Relaxed structures from a DFT study of Al on Zr's site in HfZrO4 (P-1)

They can include metastable forms and reference structures, such as a clean host or a free molecule. Learned potentials proposed many of the starting structures, and made any amorphous part.

A periodic cell (AlHf24O96Zr23, charge -1), relaxed in r2SCAN:
144
Lattice="4.2063 -10.4216 -5.2528 -4.2767 -10.3946 5.2606 -6.9153 -0.0147 -10.4522" pbc="T T T"
Zr -3.56 -10.653 -14.139
O -2.365 -9.17 -12.86
O -4.323 -11.313 -12.267
O -4.301 -6.122 -12.267
Al -0.78 -10.257 -12.25
Hf -3.091 -12.748 -11.542
Hf -3.092 -7.675 -11.537
O -4.852 -13.878 -11.262
O -4.862 -8.688 -11.261
O -6.733 -16.901 -10.559
O -6.722 -11.699 -10.567
O -1.565 -11.594 -10.61
O -6.718 -6.498 -10.567
O -6.678 -1.288 -10.557
O -2.199 -9.011 -10.18
O -3.894 -12.146 -9.656
O -3.932 -6.916 -9.664
O -3.919 -17.378 -9.643
Hf -5.605 -13.231 -9.378
Hf -0.517 -8.103 -9.407
Hf -5.61 -8.028 -9.366
Hf -5.581 -2.816 -9.355
Hf -5.62 -18.47 -9.319
Zr -2.692 -10.612 -8.968
Zr -2.699 -5.453 -8.951
Zr -7.857 -15.854 -8.912
Zr -2.727 -15.847 -8.943
Zr -7.848 -10.64 -8.926
Zr -7.825 -5.429 -8.923
O -4.46 -14.752 -8.658
O 0.701 -9.557 -8.654
O -4.469 -9.548 -8.651
O -4.417 -4.327 -8.651
O -6.266 -11.777 -7.953
O -1.123 -11.779 -7.963
O -1.127 -6.593 -7.974
O -6.287 -17.013 -7.946
O -6.249 -6.563 -7.95
O -6.141 -1.328 -7.936
O -6.762 -14.273 -7.715
O -1.647 -14.27 -7.729
O -6.765 -9.056 -7.709
O -1.594 -9.086 -7.68
O -6.725 -3.826 -7.713
O -3.478 -16.525 -7.034
O -8.569 -11.29 -7.007
O -3.435 -11.295 -7.022
O 1.704 -11.312 -7.038
O -8.549 -6.086 -7.002
O -3.422 -6.089 -7.02
Zr -5.191 -15.403 -6.734
Zr -5.158 -10.192 -6.746
Zr -0.021 -10.201 -6.74
Zr -5.148 -4.977 -6.742
Hf -2.393 -18.083 -6.316
Hf -7.394 -12.806 -6.304
Hf -2.272 -12.802 -6.322
Hf -7.382 -7.598 -6.296
Hf -2.246 -7.601 -6.316
O -4.121 -19.212 -6.058
O -9.114 -13.877 -6.01
O -3.985 -13.892 -6.026
O -9.098 -8.677 -5.998
O -3.965 -8.674 -6.024
O 1.179 -8.691 -6.026
O -3.953 -3.468 -6.031
O -0.753 -16.927 -5.359
O -5.848 -16.883 -5.329
O -5.817 -11.698 -5.336
O -0.699 -11.704 -5.342
O -5.814 -6.476 -5.333
O -0.679 -6.494 -5.348
O -1.175 -14.354 -5.114
O -6.31 -14.337 -5.098
O -6.285 -9.131 -5.099
O -1.147 -9.138 -5.094
O -6.267 -3.903 -5.096
O -1.144 -3.935 -5.121
O -3.076 -17.392 -4.448
O -8.134 -12.159 -4.415
O -3.021 -12.16 -4.413
O 2.128 -12.152 -4.425
O -3.004 -6.947 -4.414
O 2.127 -6.939 -4.447
O -2.974 -1.745 -4.424
Hf -4.743 -13.236 -4.128
Hf 0.401 -13.234 -4.146
Hf -4.724 -8.021 -4.124
Hf 0.421 -8.029 -4.137
Hf -4.711 -2.781 -4.143
Zr -1.857 -15.872 -3.726
Zr -6.941 -10.643 -3.693
Zr -1.825 -10.642 -3.704
Zr -1.817 -5.419 -3.707
O -3.578 -14.757 -3.43
O 1.568 -14.74 -3.435
O -8.663 -9.567 -3.402
O -3.552 -9.534 -3.417
O 1.618 -9.515 -3.418
O -3.55 -4.319 -3.422
O -0.262 -16.973 -2.736
O -5.373 -11.768 -2.711
O -0.238 -11.769 -2.733
O -5.375 -6.572 -2.717
O -0.23 -6.567 -2.733
O -0.755 -19.465 -2.474
O -0.744 -14.264 -2.499
O -5.877 -14.249 -2.474
O -5.86 -9.068 -2.474
O -0.717 -9.061 -2.49
O -0.704 -3.856 -2.495
O -2.573 -16.51 -1.802
O -7.727 -11.283 -1.794
O -2.545 -11.288 -1.785
O -2.54 -6.084 -1.79
Zr -4.305 -15.394 -1.505
Zr 0.856 -15.373 -1.509
Zr -4.277 -10.185 -1.496
Zr 0.867 -10.186 -1.518
Zr -4.277 -4.994 -1.503
Zr 0.901 -4.998 -1.522
Hf -1.385 -17.994 -1.067
Hf -6.545 -12.756 -1.077
Hf -1.373 -12.805 -1.082
Hf -1.362 -7.589 -1.082
Hf -1.335 -2.397 -1.07
O -3.095 -13.882 -0.795
O -3.079 -8.672 -0.788
O -3.059 -3.473 -0.786
O -4.939 -11.685 -0.095
O -0.276 -14.325 0.121
O -5.412 -9.135 0.144
O -0.274 -9.125 0.119
O -0.237 -3.923 0.123
O -0.289 -19.526 0.169
O -2.132 -12.145 0.816
O -2.121 -6.931 0.816
Hf -3.853 -13.225 1.107
Hf -3.842 -8.009 1.102
Zr -6.065 -10.629 1.556
O -2.674 -14.731 1.815
O -2.667 -9.523 1.816
O -4.474 -11.761 2.53
Zr -3.377 -10.172 3.745

A periodic cell (AlHf12O48Zr11, charge +1), relaxed in r2SCAN:
72
Lattice="-6.0065 5.1987 -5.2178 -6.0416 -5.2094 -5.2139 -3.3502 0.0228 10.493" pbc="T T T"
O -8.658 -0.976 -7.092
Al -10.323 -0.13 -6.876
O -9.255 1.511 -6.778
Hf -7.415 -2.383 -6.302
O -10.926 -1.157 -5.422
O -6.287 -3.922 -5.065
O -6.274 1.275 -5.109
O -11.324 1.402 -4.973
O -8.186 3.353 -4.554
O -8.144 -1.717 -4.431
Hf -9.841 -2.804 -4.112
Hf -4.773 -2.792 -4.069
Hf -9.912 2.449 -3.953
Zr -12.021 -0.174 -3.704
Zr -6.96 -0.218 -3.677
O -8.681 0.893 -3.434
O -5.361 -1.373 -2.68
O -10.485 -1.335 -2.728
O -5.274 3.873 -2.749
O -5.745 -4.001 -2.453
O -5.826 1.363 -2.486
O -10.948 1.363 -2.359
O -7.692 4.235 -1.886
O -12.815 -0.923 -1.823
O -7.657 -0.931 -1.795
O -2.53 -0.904 -1.821
Zr -9.342 0.211 -1.461
Zr -4.247 0.234 -1.492
Zr -14.482 0.238 -1.44
Hf -6.45 2.844 -1.076
Hf -6.397 -2.452 -1.047
O -8.146 1.717 -0.751
O -3.037 1.702 -0.76
O -8.111 -3.549 -0.721
O -10.032 -1.288 -0.08
O -4.876 -1.25 -0.066
O -5.372 1.329 0.143
O -10.459 1.278 0.221
O -7.241 -1.68 0.785
O -12.423 -1.593 0.791
O -7.211 3.551 0.773
Hf -8.912 -2.812 1.125
Hf -8.89 2.403 1.127
Zr -6.052 -0.198 1.544
Zr -0.934 -0.242 1.497
Zr -11.093 -0.253 1.598
O -2.623 0.897 1.822
O -7.704 -4.219 1.936
O -7.708 0.936 1.885
O -12.635 1.203 2.222
O -9.589 -1.336 2.547
O -9.562 3.862 2.541
O -4.482 -1.325 2.579
O -10.057 -3.834 2.804
O -10 1.352 2.794
O -4.915 1.366 2.777
O -6.81 -0.97 3.432
Zr -8.454 0.229 3.788
Zr -3.345 0.244 3.751
Hf -10.663 2.841 4.109
Hf -5.574 2.857 4.155
Hf -5.605 -2.389 4.267
O -7.246 1.713 4.508
O -7.204 -3.636 4.729
O -9.176 3.931 5.135
O -9.152 -1.286 5.186
O -4.031 -1.269 5.16
O -4.448 1.311 5.389
O -6.405 -1.642 6.069
Hf -8.034 2.404 6.352
Zr -5.145 -0.183 6.786
O -6.839 0.963 7.111

A periodic cell (AlHf12O48Zr11, charge +1), relaxed in HSE06:
72
Lattice="-6.0065 5.1987 -5.2178 -6.0416 -5.2094 -5.2139 -3.3502 0.0228 10.493" pbc="T T T"
O -8.585 -0.904 -7.002
Al -10.241 -0.17 -6.983
Hf -7.357 -2.374 -6.302
O -10.101 1.324 -5.81
O -10.952 -1.176 -5.413
O -6.25 -3.922 -5.11
O -6.264 1.302 -5.108
O -11.339 1.402 -5.024
O -8.094 3.414 -4.537
O -8.102 -1.726 -4.412
Hf -4.696 -2.867 -4.056
Hf -9.819 -2.807 -4.134
Hf -9.784 2.484 -3.965
Zr -12.034 -0.273 -3.666
Zr -6.921 -0.212 -3.702
O -8.603 0.933 -3.392
O -5.334 -1.35 -2.713
O -10.464 -1.338 -2.728
O -5.277 3.868 -2.736
O -5.946 -3.894 -2.507
O -5.776 1.345 -2.483
O -10.911 1.37 -2.419
O -7.682 4.258 -1.871
O -2.519 -0.98 -1.828
O -12.779 -0.905 -1.807
O -7.658 -0.88 -1.824
Zr -9.356 0.232 -1.476
Zr -4.212 0.212 -1.495
Zr -14.44 0.293 -1.483
Hf -6.459 -2.362 -1.13
Hf -6.439 2.836 -1.084
O -8.16 -3.492 -0.763
O -8.162 1.715 -0.75
O -3.016 1.701 -0.79
O -10.025 -1.262 -0.094
O -4.876 -1.249 -0.082
O -5.355 1.303 0.134
O -10.486 1.281 0.196
O -12.351 -1.689 0.843
O -7.215 -1.681 0.781
O -7.197 3.503 0.799
Hf -8.92 -2.783 1.11
Hf -8.909 2.389 1.115
Zr -6.039 -0.195 1.538
Zr -0.887 -0.16 1.538
Zr -11.183 -0.19 1.601
O -2.632 0.871 1.802
O -7.659 -4.239 1.863
O -7.736 0.908 1.867
O -12.907 0.877 2.051
O -9.61 -1.303 2.537
O -9.502 3.908 2.538
O -4.461 -1.3 2.556
O -10.018 -3.831 2.771
O -10.061 1.397 2.807
O -4.909 1.364 2.764
O -6.786 -0.903 3.433
Zr -3.335 0.25 3.734
Zr -8.468 0.224 3.758
Hf -5.584 -2.363 4.216
Hf -5.547 2.827 4.172
Hf -10.493 2.941 4.159
O -7.269 1.723 4.489
O -7.238 -3.518 4.567
O -9.07 3.994 5.147
O -9.139 -1.235 5.162
O -4.003 -1.249 5.152
O -4.451 1.291 5.378
O -6.326 -1.707 6.086
Hf -7.99 2.379 6.371
Zr -5.12 -0.209 6.783
O -6.806 0.902 7.105

A periodic cell (AlHf12O48Zr11, charge -1), relaxed in HSE06:
72
Lattice="-6.0065 5.1987 -5.2178 -6.0416 -5.2094 -5.2139 -3.3502 0.0228 10.493" pbc="T T T"
O -8.596 -0.901 -7.045
Al -10.135 0.141 -6.92
Hf -7.389 -2.357 -6.311
Hf -7.45 2.743 -6.297
O -9.182 1.607 -6.02
O -10.903 -1.093 -5.405
O -6.261 1.255 -5.09
O -6.262 -3.942 -5.049
O -11.539 1.44 -4.877
O -8.111 -1.719 -4.419
O -8.124 3.463 -4.437
Hf -9.828 -2.789 -4.118
Hf -9.838 2.334 -4.12
Zr -12.033 -0.168 -3.696
Zr -6.915 -0.241 -3.681
O -8.61 0.881 -3.362
O -5.347 -1.382 -2.721
O -10.484 -1.341 -2.72
O -5.28 3.868 -2.741
O -5.801 1.354 -2.474
O -5.718 -3.961 -2.369
O -10.905 1.326 -2.393
O -12.81 -0.887 -1.783
O -7.641 -0.91 -1.797
O -2.555 -0.912 -1.823
O -7.663 4.298 -1.832
Zr -14.518 0.213 -1.456
Zr -9.314 0.233 -1.461
Zr -4.242 0.235 -1.505
Hf -6.391 2.898 -1.071
Hf -6.421 -2.447 -1.048
O -8.192 -3.492 -0.761
O -8.131 1.736 -0.751
O -3.041 1.719 -0.786
O -10.044 -1.264 -0.093
O -4.911 -1.222 -0.105
O -5.354 1.331 0.146
O -10.463 1.286 0.19
O -12.356 -1.716 0.824
O -7.273 -1.657 0.811
O -7.18 3.525 0.803
Hf -8.939 -2.81 1.122
Hf -8.896 2.409 1.124
Zr -6.034 -0.216 1.536
Zr -0.873 -0.233 1.537
Zr -11.162 -0.216 1.57
O -2.59 0.918 1.83
O -7.787 -4.306 1.877
O -12.857 0.861 1.898
O -7.725 0.92 1.872
O -9.6 -1.336 2.536
O -4.475 -1.346 2.508
O -9.588 3.863 2.528
O -10.091 -3.85 2.805
O -10.051 1.341 2.792
O -4.913 1.352 2.757
O -6.776 -0.889 3.44
Zr -3.348 0.236 3.716
Zr -8.479 0.235 3.762
Hf -5.581 -2.385 4.177
Hf -5.57 2.845 4.151
O -7.291 -3.498 4.498
O -7.279 1.725 4.471
O -4.012 -1.255 5.126
O -9.163 3.926 5.143
O -9.144 -1.258 5.154
O -4.471 1.281 5.378
O -6.326 -1.724 6.07
Hf -8.033 -2.849 6.41
Hf -8.037 2.41 6.354
Zr -5.138 -0.211 6.782
O -6.851 0.896 7.083

A periodic cell (AlHf12O48Zr11, net moment 1 μB), relaxed in HSE06:
72
Lattice="-6.0065 5.1987 -5.2178 -6.0416 -5.2094 -5.2139 -3.3502 0.0228 10.493" pbc="T T T"
O -8.618 -0.915 -7.041
Al -10.242 -0.03 -7.009
Hf -7.388 -2.365 -6.305
Hf -7.29 2.828 -6.315
O -9.172 1.497 -6.034
O -10.923 -1.091 -5.438
O -6.271 1.268 -5.097
O -6.259 -3.936 -5.038
O -11.503 1.472 -4.86
O -8.121 3.461 -4.473
O -8.117 -1.721 -4.425
Hf -9.83 -2.792 -4.118
Hf -9.868 2.4 -4.03
Zr -12.029 -0.162 -3.709
Zr -6.917 -0.243 -3.685
O -8.631 0.889 -3.429
O -5.28 3.859 -2.753
O -5.355 -1.391 -2.709
O -10.484 -1.329 -2.738
O -5.797 1.347 -2.478
O -10.901 1.349 -2.38
O -5.725 -3.978 -2.345
O -2.574 -0.986 -1.827
O -12.797 -0.873 -1.789
O -7.65 -0.9 -1.809
O -7.674 4.287 -1.845
Zr -9.328 0.221 -1.47
Zr -4.243 0.224 -1.501
Zr -14.483 0.25 -1.459
Hf -6.416 2.878 -1.075
Hf -6.429 -2.444 -1.042
O -8.146 1.731 -0.761
O -3.033 1.697 -0.781
O -8.184 -3.491 -0.749
O -10.045 -1.26 -0.102
O -4.886 -1.238 -0.094
O -5.359 1.324 0.142
O -10.467 1.288 0.197
O -12.354 -1.713 0.829
O -7.276 -1.642 0.805
O -7.179 3.525 0.796
Hf -8.945 -2.798 1.125
Hf -8.895 2.406 1.119
Zr -6.046 -0.202 1.543
Zr -0.904 -0.226 1.533
Zr -11.164 -0.207 1.573
O -2.593 0.924 1.839
O -7.769 -4.281 1.88
O -12.876 0.851 1.922
O -7.726 0.924 1.873
O -9.61 -1.326 2.542
O -4.474 -1.323 2.536
O -9.565 3.874 2.547
O -10.084 -3.852 2.81
O -10.048 1.358 2.795
O -4.912 1.361 2.761
O -6.778 -0.885 3.444
Zr -3.35 0.25 3.732
Zr -8.479 0.228 3.763
Hf -5.574 2.849 4.148
Hf -5.582 -2.372 4.204
O -7.282 -3.486 4.518
O -7.285 1.73 4.474
O -4.008 -1.245 5.146
O -9.132 3.944 5.142
O -9.147 -1.252 5.162
O -4.472 1.288 5.384
O -6.327 -1.718 6.079
Hf -8.036 -2.844 6.424
Hf -8.015 2.388 6.359
Zr -5.13 -0.211 6.788
O -6.839 0.887 7.095

A periodic cell (AlHf12O48Zr11, charge +1), relaxed in DD-RSH-CAM:
72
Lattice="-6.0065 5.1987 -5.2178 -6.0416 -5.2094 -5.2139 -3.3502 0.0228 10.493" pbc="T T T"
O -8.604 -0.928 -7.028
Al -10.243 -0.181 -6.982
Hf -7.362 -2.372 -6.303
O -10.111 1.292 -5.791
O -10.967 -1.184 -5.425
O -6.237 -3.915 -5.105
O -6.247 1.31 -5.1
O -11.329 1.396 -5.028
O -8.104 3.421 -4.554
O -8.111 -1.708 -4.429
Hf -4.692 -2.868 -4.054
Hf -9.811 -2.81 -4.131
Hf -9.784 2.478 -3.969
Zr -12.044 -0.275 -3.673
Zr -6.924 -0.211 -3.702
O -8.589 0.947 -3.373
O -10.482 -1.337 -2.741
O -5.345 -1.35 -2.719
O -5.285 3.882 -2.741
O -5.942 -3.891 -2.51
O -5.758 1.348 -2.476
O -10.892 1.369 -2.409
O -7.689 4.244 -1.889
O -2.521 -0.98 -1.842
O -12.791 -0.919 -1.83
O -7.671 -0.897 -1.843
Zr -9.352 0.229 -1.474
Zr -4.207 0.213 -1.494
Zr -14.433 0.296 -1.483
Hf -6.465 -2.362 -1.13
Hf -6.444 2.835 -1.084
O -3.005 1.681 -0.768
O -8.147 -3.51 -0.741
O -8.153 1.694 -0.73
O -10.034 -1.268 -0.105
O -4.888 -1.25 -0.091
O -5.344 1.303 0.143
O -10.476 1.281 0.206
O -12.356 -1.673 0.821
O -7.224 -1.662 0.765
O -7.212 3.519 0.781
Hf -8.915 -2.781 1.113
Hf -8.907 2.388 1.116
Zr -6.043 -0.193 1.539
Zr -0.89 -0.151 1.541
Zr -11.192 -0.191 1.6
O -2.619 0.888 1.825
O -7.647 -4.225 1.882
O -7.723 0.925 1.887
O -12.91 0.878 2.068
O -9.626 -1.295 2.528
O -4.47 -1.298 2.544
O -9.517 3.91 2.534
O -10 -3.828 2.777
O -10.046 1.397 2.818
O -4.891 1.362 2.774
O -6.795 -0.919 3.414
Zr -3.329 0.248 3.735
Zr -8.463 0.224 3.76
Hf -5.588 -2.365 4.215
Hf -5.551 2.826 4.169
Hf -10.49 2.946 4.158
O -7.257 1.705 4.509
O -7.226 -3.535 4.585
O -4.015 -1.25 5.145
O -9.078 4 5.14
O -9.155 -1.227 5.155
O -4.437 1.292 5.386
O -6.335 -1.694 6.074
Hf -7.981 2.384 6.374
Zr -5.124 -0.207 6.782
O -6.792 0.92 7.125

A periodic cell (AlHf12O48Zr11, charge -1), relaxed in DD-RSH-CAM:
72
Lattice="-6.0065 5.1987 -5.2178 -6.0416 -5.2094 -5.2139 -3.3502 0.0228 10.493" pbc="T T T"
O -8.615 -0.918 -7.065
Al -10.13 0.147 -6.92
Hf -7.397 -2.356 -6.315
Hf -7.45 2.744 -6.298
O -9.171 1.593 -6
O -10.915 -1.095 -5.416
O -6.248 1.255 -5.08
O -6.248 -3.942 -5.04
O -11.532 1.451 -4.861
O -8.136 3.481 -4.46
O -8.123 -1.699 -4.442
Hf -9.818 -2.792 -4.113
Hf -9.833 2.334 -4.117
Zr -12.04 -0.166 -3.699
Zr -6.923 -0.244 -3.682
O -8.595 0.901 -3.34
O -5.298 3.867 -2.754
O -5.364 -1.381 -2.73
O -10.502 -1.34 -2.732
O -5.784 1.349 -2.464
O -5.703 -3.96 -2.359
O -10.89 1.323 -2.383
O -7.676 4.277 -1.855
O -12.825 -0.91 -1.809
O -7.658 -0.935 -1.82
O -2.57 -0.936 -1.847
Zr -14.51 0.213 -1.456
Zr -9.307 0.233 -1.46
Zr -4.233 0.235 -1.503
Hf -6.395 2.9 -1.073
Hf -6.426 -2.448 -1.046
O -3.027 1.696 -0.762
O -8.179 -3.514 -0.736
O -8.117 1.715 -0.729
O -10.057 -1.266 -0.102
O -4.925 -1.22 -0.115
O -10.451 1.288 0.2
O -5.34 1.336 0.156
O -12.371 -1.693 0.8
O -7.286 -1.637 0.789
O -7.194 3.548 0.778
Hf -8.933 -2.808 1.123
Hf -8.89 2.408 1.125
Zr -6.042 -0.217 1.535
Zr -0.877 -0.235 1.534
Zr -11.172 -0.215 1.571
O -7.771 -4.281 1.901
O -12.842 0.884 1.922
O -7.708 0.942 1.895
O -2.571 0.937 1.855
O -9.619 -1.333 2.527
O -4.491 -1.342 2.5
O -9.602 3.867 2.515
O -10.075 -3.853 2.814
O -10.036 1.337 2.801
O -4.896 1.347 2.768
O -6.793 -0.912 3.416
Zr -3.339 0.235 3.719
Zr -8.473 0.236 3.762
Hf -5.576 2.845 4.149
Hf -5.587 -2.385 4.175
O -7.278 -3.521 4.522
O -7.265 1.701 4.494
O -9.159 -1.26 5.142
O -4.025 -1.257 5.115
O -9.173 3.924 5.133
O -4.458 1.283 5.388
O -6.34 -1.702 6.046
Hf -8.027 -2.85 6.412
Hf -8.032 2.408 6.355
Zr -5.144 -0.213 6.781
O -6.833 0.919 7.107

A periodic cell (AlHf12O48Zr11, net moment 1 μB), relaxed in DD-RSH-CAM:
72
Lattice="-6.0065 5.1987 -5.2178 -6.0416 -5.2094 -5.2139 -3.3502 0.0228 10.493" pbc="T T T"
O -8.639 -0.945 -7.072
Al -10.248 -0.046 -7.028
Hf -7.397 -2.363 -6.308
Hf -7.286 2.834 -6.318
O -9.169 1.49 -6.031
O -10.944 -1.091 -5.46
O -6.258 1.273 -5.089
O -6.246 -3.937 -5.028
O -11.494 1.485 -4.84
O -8.128 3.475 -4.492
O -8.13 -1.701 -4.445
Hf -9.82 -2.797 -4.112
Hf -9.862 2.404 -4.022
Zr -12.035 -0.159 -3.714
Zr -6.925 -0.243 -3.68
O -8.618 0.907 -3.405
O -10.502 -1.327 -2.753
O -5.303 3.857 -2.769
O -5.367 -1.394 -2.714
O -5.776 1.34 -2.467
O -10.882 1.353 -2.368
O -5.714 -3.986 -2.337
O -7.686 4.266 -1.866
O -2.576 -0.995 -1.845
O -12.81 -0.891 -1.816
O -7.665 -0.925 -1.828
Zr -9.32 0.22 -1.469
Zr -4.232 0.222 -1.495
Zr -14.471 0.257 -1.46
Hf -6.423 2.873 -1.075
Hf -6.428 -2.447 -1.037
O -3.019 1.675 -0.755
O -8.168 -3.515 -0.723
O -8.136 1.71 -0.739
O -10.058 -1.262 -0.112
O -4.898 -1.235 -0.097
O -10.456 1.291 0.208
O -5.345 1.331 0.153
O -12.369 -1.694 0.802
O -7.283 -1.624 0.784
O -7.195 3.55 0.772
Hf -8.938 -2.795 1.127
Hf -8.891 2.405 1.119
Zr -6.055 -0.198 1.542
Zr -0.912 -0.225 1.529
Zr -11.175 -0.208 1.573
O -7.751 -4.255 1.902
O -12.871 0.86 1.935
O -7.712 0.946 1.896
O -2.578 0.94 1.865
O -9.629 -1.323 2.533
O -4.488 -1.321 2.529
O -9.577 3.877 2.541
O -10.065 -3.851 2.819
O -10.034 1.36 2.806
O -4.893 1.358 2.773
O -6.796 -0.906 3.419
Zr -3.341 0.249 3.737
Zr -8.477 0.226 3.763
Hf -5.579 2.851 4.143
Hf -5.59 -2.37 4.206
O -7.268 -3.505 4.54
O -7.271 1.705 4.496
O -4.021 -1.248 5.139
O -9.14 3.946 5.13
O -9.164 -1.25 5.153
O -4.456 1.29 5.394
O -6.341 -1.696 6.06
Hf -8.031 -2.848 6.428
Hf -8.008 2.382 6.36
Zr -5.134 -0.21 6.788
O -6.818 0.91 7.121
